Relaxed structures from a DFT study of an adlayer of atomic C on Si-terminated ZrSi2(021) (axes c < a < b)

They can include metastable forms and reference structures, such as a clean host or a free molecule. Learned potentials proposed many of the starting structures, and made any amorphous part.

A slab (36 Si and 18 Zr atoms), relaxed in rev-vdW-DF2 with the first 30 atoms held:
54
Lattice="9.9472 0 0 -3.7619 9.2084 0 0 0 22.5" pbc="T T F"
Si 2.498 0.55 6
Si 4.559 3.619 6
Si 6.621 6.689 6
Si 7.399 1.712 6.352
Si -0.487 4.781 6.352
Si 1.575 7.851 6.352
Zr 9.669 0.187 7.045
Zr 1.783 3.256 7.045
Zr 3.845 6.326 7.045
Zr 4.782 1.242 7.301
Zr 6.844 4.311 7.301
Zr -1.041 7.381 7.301
Si -0.833 2.787 7.994
Si 1.229 5.856 7.994
Si 3.291 8.926 7.994
Si 2.007 0.879 8.345
Si 4.068 3.949 8.345
Si 6.13 7.018 8.345
Si 5.917 2.707 9.291
Si -1.969 5.777 9.291
Si 0.093 8.846 9.291
Si 8.756 0.8 9.642
Si 0.871 3.869 9.642
Si 2.932 6.939 9.642
Zr 3.141 2.345 10.335
Zr 5.202 5.414 10.335
Zr -2.683 8.484 10.335
Zr 6.14 0.33 10.591
Zr 8.202 3.4 10.591
Zr 0.316 6.469 10.591
Si 0.515 1.881 11.28
Si 2.576 4.951 11.28
Si 4.638 8.02 11.28
Si 5.393 3.059 11.665
Si -2.492 6.128 11.664
Si -0.43 9.198 11.665
Si 7.222 1.83 12.594
Si -0.664 4.9 12.595
Si 1.399 7.969 12.594
Si 2.259 2.937 13.001
Si 4.321 6.007 13.002
Si -3.565 9.075 13.002
Zr 4.559 1.392 13.64
Zr 6.62 4.461 13.641
Zr -1.265 7.532 13.641
Zr -0.394 2.492 13.871
Zr 1.667 5.561 13.871
Zr 3.728 8.632 13.871
Si 1.815 1.01 14.528
Si 3.875 4.077 14.528
Si 5.938 7.147 14.528
Si 7.025 1.963 14.932
Si -0.86 5.032 14.932
Si 1.201 8.101 14.932
